Relaxed surfaces of Li7BiS2 (I41md)

Miller indices refer to the conventional cell with roughly a = 7.8 Å, c = 11.0 Å. A slab's termination, or an adsorbate's site, needn't be the most stable one. Unless it was free, the lattice is the bulk crystal's, which may come from another functional.

A (101) slab (4 Bi, 28 Li and 8 S atoms), relaxed in r2SCAN+rVV10 with the first 17 atoms held:
40
Lattice="7.7554 0 0 3.7522 6.7873 0 0 0 26.5584" pbc="T T F"
Li 5.689 0.585 11.112
Li 3.264 4.696 11.112
Bi 8.031 4.737 11.225
S 4.267 2.517 12.09
Bi 0.401 0.237 12.816
Li 3.389 0.357 12.815
Li 1.952 2.794 12.815
Li 6.584 2.5 12.965
Li 5.373 4.553 12.965
Li 9.251 5.456 13.593
Li 4.173 2.461 14.496
S 6.176 3.642 15.124
S 4.393 0.198 15.198
Li 8.254 2.098 15.191
S 2.298 3.749 15.198
Li 5.83 6.209 15.191
Li 10.462 6.171 15.518
Li 4.22 2.489 7.62
Li 0.081 0.048 8.149
S 2.141 1.263 8.623
S 5.946 1.334 8.827
S 4.044 4.558 8.827
Li 9.582 3.715 8.884
Li 7.887 6.588 8.884
Li 6.01 3.545 9.667
Li 3.794 2.238 9.937
Li 8.136 1.833 10.321
Li 5.541 6.233 10.321
Li 8.064 4.756 16.215
Li 5.814 1.801 16.676
Li 4.389 4.217 16.676
Bi 0.539 0.318 17.59
Li 3.477 0.363 17.562
Li 2 2.868 17.562
S 8.336 4.917 18.596
Bi 4.48 2.643 19.049
Li 7.344 2.746 19.046
Li 5.957 5.099 19.046
Li 5.613 0.23 19.156
Li 2.917 4.801 19.156

A (101) slab (8 Bi, 56 Li and 16 S atoms), relaxed in r2SCAN+rVV10 with the first 28 atoms held:
80
Lattice="7.7554 0 0 0.2511 13.5746 0 0 0 27.1867" pbc="T T F"
S 0.515 4.271 12.09
S 4.518 11.058 12.09
Li 5.955 3.994 12.815
Li 7.393 6.43 12.815
Bi 4.405 6.551 12.816
Li 2.203 10.781 12.815
Li 3.641 13.218 12.815
Bi 0.652 13.338 12.816
Li 1.621 2.234 12.965
Li 2.832 4.287 12.965
Li 5.624 9.021 12.965
Li 6.836 11.075 12.965
Li 5.499 1.331 13.593
Li 1.747 8.118 13.593
Li 0.421 4.326 14.496
Li 4.424 11.113 14.496
S 2.424 3.145 15.124
S 6.427 9.932 15.124
Li 2.078 0.578 15.191
S 6.301 3.039 15.198
Li 4.502 4.689 15.191
S 0.64 6.59 15.198
Li 6.081 7.366 15.191
S 2.549 9.826 15.198
Li 0.75 11.476 15.191
S 4.644 13.377 15.198
Li 6.71 0.617 15.518
Li 2.958 7.404 15.518
Li 0.48 4.276 7.588
Li 4.169 6.683 8.089
Li 0.459 13.458 8.145
S 6.219 5.455 8.637
Li 2.318 9.927 8.715
Li 4.452 13.527 8.686
S 0.353 2.195 8.824
Li 5.906 3.028 8.845
S 2.265 5.404 8.819
S 2.432 12.301 8.811
Li 0.438 6.917 8.861
S 4.395 8.839 8.935
S 6.385 12.243 8.939
Li 6.468 9.92 9.006
Li 2.411 3.135 9.369
Li 4.356 11.161 9.693
Li 0.176 4.448 9.904
Li 1.86 0.525 10.299
Li 4.402 4.921 10.252
Li 5.811 7.399 10.258
Li 0.613 11.699 10.264
Li 7.258 2.003 11.087
Bi 4.286 2.068 11.122
Li 1.981 6.256 11.088
Bi 0.512 8.827 11.097
Li 3.502 8.891 11.11
Li 5.937 12.981 11.113
Li 4.306 2.005 16.162
Li 0.566 8.846 16.166
Li 0.625 2.54 16.601
Li 1.983 4.998 16.572
Li 4.584 9.452 16.611
Li 6.059 11.789 16.642
Li 5.979 3.837 17.435
Li 7.534 6.503 17.456
Li 2.233 10.719 17.521
Li 3.721 13.2 17.483
Bi 0.772 13.277 17.662
Bi 4.541 6.456 17.752
S 4.557 1.897 18.599
S 0.806 8.654 18.601
Li 3.484 3.978 18.858
Li 6.183 8.629 18.862
Li 6.921 1.921 19.043
Bi 0.704 4.138 19.049
Li 2.202 1.569 19.111
Li 1.875 6.575 19.124
Li 7.6 10.883 19.078
Bi 4.699 10.967 19.052
Li 5.836 13.357 19.138
Li 3.121 8.846 19.232
Li 6.236 5.456 19.822

A (103) slab (8 Bi, 56 Li and 16 S atoms), relaxed in r2SCAN+rVV10 with the first 30 atoms held:
80
Lattice="7.8799 0 0 3.94 12.9926 0 0 0 27.3585" pbc="T T F"
Li 3.94 12.894 11.491
Bi 3.94 5.584 11.584
Li 6.688 5.69 11.814
Li 9.072 5.69 11.814
S 1.879 1.438 11.987
S 6.001 1.438 11.987
S 7.88 7.851 12.025
Li 6.465 11.938 12.275
Li 9.294 11.938 12.275
Bi 3.94 10.289 12.402
Li 2.386 3.523 13.15
Li 5.494 3.523 13.15
Li 7.88 2.063 13.359
S 7.88 4.433 13.585
Li 6.465 9.112 13.565
Li 9.294 9.112 13.565
Li 3.94 7.894 13.773
Li 7.88 6.768 14.177
Li 2.386 0.95 14.325
Li 5.494 0.95 14.325
Li 3.94 5.725 14.763
Bi 7.88 11.408 14.856
Li 5.132 11.514 15.086
Li 10.628 11.514 15.086
S 7.88 0.682 15.297
S 5.818 7.262 15.259
S 9.941 7.262 15.259
Li 6.465 4.77 15.546
Li 9.294 4.77 15.546
Bi 3.94 3.12 15.673
Li 1.607 2.329 7.776
Li 6.273 2.329 7.776
Li 3.94 9.606 7.816
Li 7.88 7.293 8.126
Li 7.88 10.213 8.081
Bi 3.94 12.759 8.294
S 5.992 8.643 8.685
S 9.767 8.643 8.685
S 3.94 2.14 8.769
Bi 7.88 4.539 9.005
Li 2.318 6.246 9.111
Li 5.562 6.246 9.111
Li 2.507 0.282 9.287
Li 5.373 0.282 9.287
Li 5.474 10.763 9.827
Li 10.286 10.763 9.827
Li 2.495 3.441 10.217
Li 5.385 3.441 10.217
Li 7.88 9.17 10.211
S 7.88 11.593 10.237
Li 7.88 2.081 10.43
Li 3.94 1.244 11.109
Li 5.461 8.173 11.065
Li 10.299 8.173 11.065
Li 6.345 9.363 16.422
Li 9.414 9.363 16.422
Li 3.94 7.918 16.735
Li 1.44 1.986 16.82
Li 6.44 1.986 16.82
S 3.94 10.338 16.97
Li 7.88 12.22 17.524
Li 3.94 12.733 17.51
Li 6.447 6.777 17.554
Li 9.313 6.777 17.554
Li 3.94 1.877 18.09
Bi 7.88 4.273 18.171
S 2.063 0.292 18.603
S 5.817 0.292 18.603
Li 5.659 10.944 18.644
Li 10.1 10.944 18.644
S 3.94 6.769 18.889
Bi 7.88 9.15 18.881
Li 2.681 4.712 19.065
Li 5.199 4.712 19.065
Li 1.698 2.327 19.71
Li 6.182 2.327 19.71
Li 5.727 7.828 19.955
Li 10.032 7.828 19.955
Li 3.94 0.578 20.104
S 3.94 3.033 20.182

A (112) slab (6 Bi, 42 Li and 12 S atoms), relaxed in r2SCAN+rVV10 with the first 22 atoms held:
60
Lattice="7.7554 0 0 0 11.1439 0 0 0 26.087" pbc="T T F"
Li 5.499 3.629 11.106
Li 1.621 4.729 11.106
S 4.393 1.458 11.55
S 0.515 6.9 11.55
Li 1.936 9.045 11.85
Li 5.814 10.457 11.85
Li 2.078 2.099 11.987
Li 5.955 6.259 11.987
Li 6.71 1.943 12.278
Li 2.832 6.415 12.278
Bi 0.527 0 13.448
Li 3.515 0.098 13.379
S 6.301 4.114 13.398
S 2.424 4.244 13.398
Li 7.393 8.26 13.379
Bi 4.405 8.358 13.448
Li 4.298 2.786 13.557
Li 0.421 5.572 13.557
Li 0.625 2.884 14.335
Li 4.502 5.474 14.335
Li 1.747 9.201 14.981
Li 5.624 10.301 14.981
S 4.206 1.398 7.736
S 0.344 6.656 7.714
Li 4.283 10.182 7.785
Li 5.546 3.449 7.959
Li 1.617 4.728 7.955
Li 1.983 0.748 8.113
Li 5.977 7.398 8.073
Li 2.381 7.411 8.436
Li 6.282 0.811 8.604
S 2.332 9.656 9.39
S 6.079 9.73 9.426
Li 3.338 2.739 9.516
Bi 4.229 5.574 9.546
Li 0.264 8.279 9.513
Bi 0.361 2.66 9.597
Li 7.24 5.521 9.553
Li 4.044 0.056 9.852
Li 4.341 8.365 10.378
Li 0.499 10.999 10.374
S 4.466 1.341 15.512
S 0.667 7.043 15.455
Li 5.881 3.372 15.685
Li 2.083 4.958 15.729
Li 2.142 0.688 15.891
Li 6.067 7.682 15.875
Li 6.824 0.846 16.113
Li 3.009 7.524 16.115
Li 7.35 5.391 16.708
Li 3.412 2.981 17.059
Bi 0.638 2.782 17.3
Bi 4.588 5.567 17.308
S 6.365 9.787 17.329
Li 4.384 11.006 17.338
Li 0.52 8.419 17.377
S 2.483 9.679 17.35
Li 0.613 11.052 18.133
Li 4.516 8.412 18.175
Li 6.254 3.823 18.666
